Relaxed surfaces of TiHf23O24N16 (Pmm2)

Miller indices refer to the conventional cell with roughly a = 10.5 Å, b = 8.0 Å, c = 10.5 Å. A slab's termination, or an adsorbate's site, needn't be the most stable one. Unless it was free, the lattice is the bulk crystal's, which may come from another functional.

A (021) slab (69 Hf, 48 N, 72 O and 3 Ti atoms), relaxed in r2SCAN with the first 64 atoms held:
192
Lattice="10.4811 0 0 0 22.4767 0 0 0 24.796" pbc="T T F"
N 3.423 0.213 11.277
N 7.058 0.213 11.277
N 3.443 5.823 11.271
N 7.038 5.823 11.271
N 3.423 11.445 11.261
N 7.058 11.445 11.261
N 3.446 17.082 11.263
N 7.035 17.082 11.263
O 0 10.972 11.432
O 0 5.307 11.469
O 0 16.561 11.464
O 0 22.224 11.467
Hf 5.241 4.758 11.681
Hf 5.241 10.379 11.66
Hf 5.241 16.012 11.674
Hf 5.241 21.631 11.695
Hf 1.995 4.269 11.868
Hf 8.486 4.269 11.868
Hf 1.981 9.928 11.854
Hf 8.5 9.928 11.854
Hf 2.022 15.537 11.857
Hf 8.459 15.537 11.857
Hf 1.981 21.165 11.853
Hf 8.5 21.165 11.853
O 3.823 3.3 12.24
O 6.658 3.3 12.24
O 3.825 8.933 12.209
O 6.656 8.933 12.209
O 3.843 14.55 12.236
O 6.638 14.55 12.236
O 3.825 20.189 12.255
O 6.656 20.189 12.255
O 1.35 2.428 12.575
O 9.131 2.428 12.575
O 1.397 8.079 12.554
O 9.084 8.079 12.554
O 1.41 13.703 12.561
O 9.071 13.703 12.561
O 1.397 19.324 12.57
O 9.084 19.324 12.57
Hf 3.164 1.488 12.936
Hf 7.317 1.488 12.936
Hf 3.22 7.098 12.931
Hf 7.261 7.098 12.931
Hf 3.226 12.715 12.94
Hf 7.255 12.715 12.94
Hf 3.22 18.342 12.947
Hf 7.261 18.342 12.947
Ti 0 0.95 13.143
Hf 0 6.623 13.122
Hf 0 12.268 13.112
Hf 0 17.861 13.123
O 5.241 0.454 13.333
O 5.241 6.072 13.33
O 5.241 11.705 13.328
O 5.241 17.313 13.336
N 1.794 5.552 13.531
N 8.688 5.552 13.531
N 1.78 11.17 13.534
N 8.701 11.17 13.534
N 1.794 16.792 13.535
N 8.688 16.792 13.535
N 1.674 22.444 13.52
N 8.807 22.444 13.52
N 3.427 4.292 7.539
N 7.054 4.292 7.539
N 3.42 15.493 7.54
N 7.061 15.493 7.54
N 3.426 21.14 7.547
N 7.055 21.14 7.547
N 3.407 9.898 7.559
N 7.074 9.898 7.559
O 0 3.665 7.79
O 0 9.357 7.799
O 0 14.888 7.793
O 0 20.518 7.792
Hf 5.241 3.373 8.016
Hf 5.241 8.994 8.038
Hf 5.241 14.584 8.016
Hf 5.241 20.222 8.027
Hf 2.004 2.942 8.177
Hf 8.477 2.942 8.177
Hf 1.97 8.572 8.185
Hf 8.511 8.572 8.185
Hf 1.983 14.149 8.192
Hf 8.498 14.149 8.192
Hf 1.997 19.794 8.181
Hf 8.484 19.794 8.181
O 3.847 1.845 8.479
O 6.634 1.845 8.479
O 3.836 7.478 8.506
O 6.646 7.478 8.506
O 3.829 13.061 8.477
O 6.652 13.061 8.477
O 3.844 18.692 8.467
O 6.637 18.692 8.467
O 1.409 0.961 8.696
O 9.072 0.961 8.696
O 1.399 6.585 8.709
O 9.082 6.585 8.709
O 1.347 12.157 8.738
O 9.134 12.157 8.738
O 1.405 17.811 8.702
O 9.076 17.811 8.702
Hf 3.235 0.031 9.124
Hf 7.246 0.031 9.124
Hf 3.233 5.654 9.129
Hf 7.248 5.654 9.129
Hf 3.179 11.272 9.126
Hf 7.302 11.272 9.126
Hf 3.234 16.873 9.109
Hf 7.247 16.873 9.109
Hf 0 5.148 9.304
Ti 0 10.717 9.301
Hf 0 16.386 9.303
Hf 0 22.027 9.307
O 5.241 4.61 9.593
O 5.241 10.235 9.594
O 5.241 15.836 9.584
O 5.241 21.475 9.599
N 1.798 4.065 9.79
N 8.683 4.065 9.79
N 1.693 9.714 9.779
N 8.788 9.714 9.779
N 1.798 15.298 9.788
N 8.684 15.298 9.788
N 1.791 20.923 9.792
N 8.69 20.923 9.792
N 3.419 1.693 14.998
N 7.062 1.693 14.998
N 3.44 7.339 15.003
N 7.041 7.339 15.003
N 3.413 12.947 15.023
N 7.068 12.947 15.023
N 3.441 18.554 15.014
N 7.041 18.554 15.014
O 0 1.202 15.161
O 0 6.79 15.212
O 0 12.426 15.184
O 0 18.021 15.213
Hf 5.241 0.61 15.465
Hf 5.241 6.252 15.489
Hf 5.241 11.886 15.524
Hf 5.241 17.472 15.501
Hf 1.974 0.135 15.673
Hf 8.507 0.135 15.673
Hf 2.008 5.756 15.679
Hf 8.473 5.756 15.679
Hf 1.963 11.38 15.667
Hf 8.518 11.38 15.667
Hf 1.987 16.968 15.684
Hf 8.494 16.968 15.684
O 3.838 4.817 16.076
O 6.643 4.817 16.076
O 3.818 10.469 16.121
O 6.663 10.469 16.121
O 3.822 16.041 16.1
O 6.659 16.041 16.1
O 3.823 21.669 16.055
O 6.658 21.669 16.055
O 1.401 3.945 16.331
O 9.08 3.945 16.331
O 1.388 9.559 16.316
O 9.093 9.559 16.316
O 1.36 15.143 16.276
O 9.121 15.143 16.276
O 1.392 20.789 16.327
O 9.089 20.789 16.327
Hf 3.239 2.835 16.602
Hf 7.242 2.835 16.602
Hf 3.239 8.473 16.612
Hf 7.242 8.473 16.612
Hf 3.179 14.092 16.616
Hf 7.302 14.092 16.616
Hf 3.236 19.691 16.615
Hf 7.245 19.691 16.615
Hf 0 2.421 16.746
Ti 0 13.609 16.686
Hf 0 8.032 16.787
Hf 0 19.261 16.792
O 5.241 2.116 16.977
O 5.241 7.75 16.998
O 5.241 13.372 16.997
O 5.241 18.969 17.004
N 1.805 1.491 17.246
N 8.676 1.491 17.246
N 1.663 12.777 17.226
N 8.818 12.777 17.226
N 1.82 7.124 17.261
N 8.661 7.124 17.261
N 1.813 18.343 17.263
N 8.668 18.343 17.263

A (001) slab (23 Hf, 16 N, 24 O and 1 Ti atoms), relaxed in r2SCAN with the first 28 atoms held:
64
Lattice="8.058 0 0 0 10.4811 0 0 0 24.5704" pbc="T T F"
N 2.013 1.794 10.209
N 6.045 1.794 10.209
N 2.013 8.688 10.209
N 6.045 8.688 10.209
Hf 0 5.241 10.287
Hf 4.029 5.241 10.271
Hf 0 1.995 10.811
Hf 4.029 2.022 10.779
Hf 0 8.486 10.811
Hf 4.029 8.459 10.779
O 0 3.823 11.849
O 4.029 3.843 11.837
O 4.029 6.638 11.837
O 0 6.658 11.849
O 4.029 1.41 12.744
O 4.029 9.071 12.744
O 0 1.35 12.783
O 0 9.131 12.783
Hf 0 3.164 13.79
Hf 4.029 3.226 13.802
Hf 0 7.317 13.79
Hf 4.029 7.255 13.802
Hf 4.029 0 14.281
Ti 0 0 14.366
N 2.006 3.423 14.386
N 6.052 3.423 14.386
N 2.006 7.058 14.386
N 6.052 7.058 14.386
O 2.004 1.524 7.509
O 6.054 1.524 7.509
O 2.004 8.957 7.509
O 6.054 8.957 7.509
Hf 2.007 3.083 8.649
Hf 6.051 3.083 8.649
Hf 2.007 7.398 8.649
Hf 6.051 7.398 8.649
Hf 2.013 0 8.797
Hf 6.045 0 8.797
N 0 3.44 9.134
N 4.029 3.44 9.115
N 0 7.041 9.134
N 4.029 7.041 9.115
O 0 0 9.6
O 4.029 0 9.579
O 2.012 5.241 9.673
O 6.046 5.241 9.673
O 1.988 0 14.853
O 6.07 0 14.853
O 0 5.241 15.021
O 4.029 5.241 14.991
N 0 1.683 15.438
N 0 8.798 15.438
N 4.029 1.785 15.474
N 4.029 8.696 15.474
Hf 1.993 5.241 15.797
Hf 6.065 5.241 15.797
Hf 2.013 2.123 15.929
Hf 6.045 2.123 15.929
Hf 2.013 8.358 15.929
Hf 6.045 8.358 15.929
O 1.985 3.695 17.065
O 6.073 3.695 17.065
O 1.985 6.786 17.065
O 6.073 6.786 17.065

A (010) slab (46 Hf, 32 N, 48 O and 2 Ti atoms), relaxed in r2SCAN with the first 64 atoms held:
128
Lattice="10.4913 0 0 0 10.4811 0 0 0 29.1262" pbc="T T F"
Hf 1.991 0 11.529
O 7.885 0 11.529
O 0.454 1.41 11.529
N 3.168 1.78 11.529
Hf 8.981 2.022 11.529
Hf 1.512 3.226 11.529
N 7.326 3.446 11.529
O 10.038 3.843 11.529
O 2.595 5.241 11.529
Hf 8.472 5.241 11.529
O 10.038 6.638 11.529
N 7.326 7.035 11.529
Hf 1.512 7.255 11.529
Hf 8.981 8.459 11.529
N 3.168 8.701 11.529
O 0.454 9.071 11.529
Hf 7.265 0 13.544
N 8.411 1.794 13.545
Hf 3.725 1.981 13.543
O 7.853 5.241 13.546
Hf 3.725 8.5 13.543
N 8.411 8.688 13.545
O 2.599 0 13.562
O 5.702 1.397 13.552
Hf 6.753 3.22 13.552
N 2.096 3.423 13.552
O 4.781 3.825 13.568
Hf 3.234 5.241 13.562
O 4.781 6.656 13.568
N 2.096 7.058 13.552
Hf 6.753 7.261 13.552
O 5.702 9.084 13.552
Ti 2.077 0 15.558
O 7.901 0 15.558
O 0.494 1.35 15.558
N 3.129 1.674 15.558
Hf 9.013 1.995 15.558
Hf 1.5 3.164 15.558
N 7.348 3.443 15.558
O 10.051 3.823 15.558
O 2.609 5.241 15.558
Hf 8.489 5.241 15.558
O 10.051 6.658 15.558
N 7.348 7.038 15.558
Hf 1.5 7.317 15.558
Hf 9.013 8.486 15.558
N 3.129 8.807 15.558
O 0.494 9.131 15.558
O 4.781 3.825 17.548
O 4.781 6.656 17.548
O 2.599 0 17.554
Hf 7.265 0 17.572
O 5.702 1.397 17.564
N 8.411 1.794 17.571
Hf 3.725 1.981 17.573
Hf 6.753 3.22 17.564
N 2.096 3.423 17.564
Hf 3.234 5.241 17.554
O 7.853 5.241 17.57
N 2.096 7.058 17.564
Hf 6.753 7.261 17.564
Hf 3.725 8.5 17.573
N 8.411 8.688 17.571
O 5.702 9.084 17.564
O 10.1 3.811 7.341
O 10.1 6.67 7.341
O 8.112 0 7.506
O 0.44 1.375 7.48
N 3.007 1.645 7.524
N 7.464 3.451 7.505
O 2.379 5.241 7.515
N 7.464 7.03 7.505
N 3.007 8.836 7.524
O 0.44 9.106 7.48
Hf 8.951 1.986 7.597
Hf 1.558 3.172 7.589
Hf 8.527 5.241 7.598
Hf 1.558 7.309 7.589
Hf 8.951 8.495 7.597
Ti 2.009 0 7.714
Hf 6.744 3.247 9.441
O 4.752 3.825 9.435
Hf 3.203 5.241 9.419
O 4.752 6.656 9.435
Hf 6.744 7.234 9.441
O 2.593 0 9.548
Hf 7.288 0 9.455
O 5.732 1.398 9.467
N 8.446 1.812 9.513
Hf 3.743 1.957 9.465
N 2.056 3.401 9.502
O 7.904 5.241 9.522
N 2.056 7.08 9.502
Hf 3.743 8.524 9.465
N 8.446 8.669 9.513
O 5.732 9.083 9.467
Hf 2.024 0 19.637
O 7.838 0 19.577
O 0.479 1.404 19.638
N 3.205 1.802 19.586
Hf 8.988 1.996 19.649
Hf 1.494 3.245 19.638
N 7.28 3.428 19.588
O 10.002 3.841 19.625
O 2.637 5.241 19.56
Hf 8.445 5.241 19.647
O 10.002 6.64 19.625
N 7.28 7.053 19.588
Hf 1.494 7.236 19.638
Hf 8.988 8.485 19.649
N 3.205 8.679 19.586
O 0.479 9.077 19.638
Hf 7.227 0 21.503
Hf 3.673 1.998 21.513
Hf 6.803 3.238 21.513
Hf 3.253 5.241 21.487
Hf 6.803 7.243 21.513
Hf 3.673 8.483 21.513
O 2.845 0 21.594
N 8.29 1.793 21.598
N 2.189 3.448 21.585
O 7.626 5.241 21.593
N 2.189 7.034 21.585
N 8.29 8.688 21.598
O 5.655 1.412 21.736
O 4.821 3.828 21.731
O 4.821 6.653 21.731
O 5.655 9.069 21.736

A (101) slab (46 Hf, 32 N, 48 O and 2 Ti atoms), relaxed in r2SCAN with the first 56 atoms held:
128
Lattice="8.058 0 0 0 14.8297 0 0 0 29.8723" pbc="T T F"
O 0 4.408 11.767
O 4.029 4.385 11.772
Hf 2.006 14.475 11.869
Hf 6.052 14.475 11.869
N 0 0.224 12.131
N 4.029 0.21 12.113
O 2.006 12.443 12.416
O 6.052 12.443 12.416
Hf 0 6.247 12.673
Hf 4.029 6.212 12.725
N 0 8.452 12.77
N 4.029 8.405 12.872
N 2.006 6.485 13.277
N 6.052 6.485 13.277
Hf 2.015 8.657 13.408
Hf 6.043 8.657 13.408
O 4.029 2.41 13.75
O 0 2.405 13.773
N 2.013 14.64 14.049
N 6.045 14.64 14.049
Hf 0 0.378 14.332
Hf 4.029 0.375 14.29
O 2.006 10.469 14.392
O 6.052 10.469 14.392
Hf 2.014 12.562 14.508
Hf 6.044 12.562 14.508
O 0 5.564 14.925
O 4.029 5.554 14.915
O 4.029 13 14.946
O 0 13.011 14.957
Hf 1.996 6.006 15.367
Hf 6.062 6.006 15.367
O 1.99 8.101 15.459
O 6.068 8.101 15.459
Hf 0 3.312 15.61
Hf 4.029 3.364 15.575
N 2.006 3.917 15.848
N 6.052 3.917 15.848
O 4.029 1.333 16.112
O 0 1.318 16.182
Hf 2.006 9.924 16.424
Hf 6.052 9.924 16.424
N 2.013 12.105 16.587
N 6.045 12.105 16.587
N 0 10.187 17.003
N 4.029 10.169 16.989
Hf 4.029 12.346 17.151
Hf 0 12.388 17.155
O 1.99 6.1 17.461
O 6.068 6.1 17.461
N 0 3.412 17.815
N 4.029 3.513 17.768
Hf 2.015 4.05 18.02
Hf 6.043 4.05 18.02
O 0 14.239 18.093
O 4.029 14.169 18.107
O 0 13.159 7.643
O 4.029 13.118 7.651
O 2.013 0.744 7.99
O 6.045 0.744 7.99
Hf 1.997 13.582 8.091
Hf 6.061 13.582 8.091
Hf 4.029 10.856 8.329
Hf 0 10.747 8.391
N 1.992 11.368 8.452
N 6.066 11.368 8.452
O 4.029 8.923 8.647
O 0 8.833 8.855
N 2.012 4.523 9.033
N 6.046 4.523 9.033
Hf 2.008 2.408 9.109
Hf 6.05 2.408 9.109
N 0 2.682 9.637
N 4.029 2.667 9.624
Hf 4.029 4.825 9.704
Hf 0 4.861 9.709
O 1.991 13.53 10.066
O 6.067 13.53 10.066
N 0 10.909 10.416
N 4.029 10.982 10.371
O 0 6.772 10.649
Hf 4.029 8.757 10.65
Hf 2.014 11.432 10.644
Hf 6.044 11.432 10.644
O 4.029 6.699 10.651
Ti 0 8.807 10.738
O 2.012 1.849 11.238
O 6.046 1.849 11.238
O 2.002 9.271 11.16
O 6.056 9.271 11.16
Hf 0 2.304 11.689
Hf 4.029 2.293 11.677
Hf 4.029 1.425 18.165
Ti 0 1.484 18.227
O 2 1.859 18.578
O 6.058 1.859 18.578
O 2.013 9.268 18.698
O 6.045 9.268 18.698
Hf 0 9.793 19.197
Hf 4.029 9.782 19.196
O 0 11.878 19.219
O 4.029 11.856 19.232
Hf 2.011 7.082 19.252
Hf 6.047 7.082 19.252
N 0 7.576 19.513
N 4.029 7.562 19.508
O 2.008 4.999 19.821
O 6.05 4.999 19.821
N 0 1.135 20.11
Hf 0 13.774 20.104
N 4.029 1.092 20.225
Hf 4.029 13.751 20.158
Hf 2.015 1.36 20.7
Hf 6.043 1.36 20.7
N 2.001 14.093 20.802
N 6.057 14.093 20.802
O 0 9.645 21.207
O 4.029 9.634 21.205
N 2.013 7.15 21.444
N 6.045 7.15 21.444
Hf 4.029 7.709 21.548
Hf 0 7.72 21.552
Hf 2.011 4.957 21.805
Hf 6.047 4.957 21.805
O 1.997 2.966 21.885
O 6.061 2.966 21.885
O 4.029 5.388 22.25
O 0 5.397 22.259
